Relaxed crystal structures

In3GaSb4 (P-43m), relaxed in HSE06:
{"group": "P-43m", "cell": {"a": 6.446}, "sites": [["In", "3c", 0, 0.5, 0.5], ["Ga", "1a", 0, 0, 0], ["Sb", "4e", 0.2416, 0.2416, 0.2416]]}

In3GaAs4 (P-43m), relaxed in HSE06:
{"group": "P-43m", "cell": {"a": 5.999}, "sites": [["In", "3c", 0, 0.5, 0.5], ["Ga", "1a", 0, 0, 0], ["As", "4e", 0.2402, 0.2402, 0.2402]]}
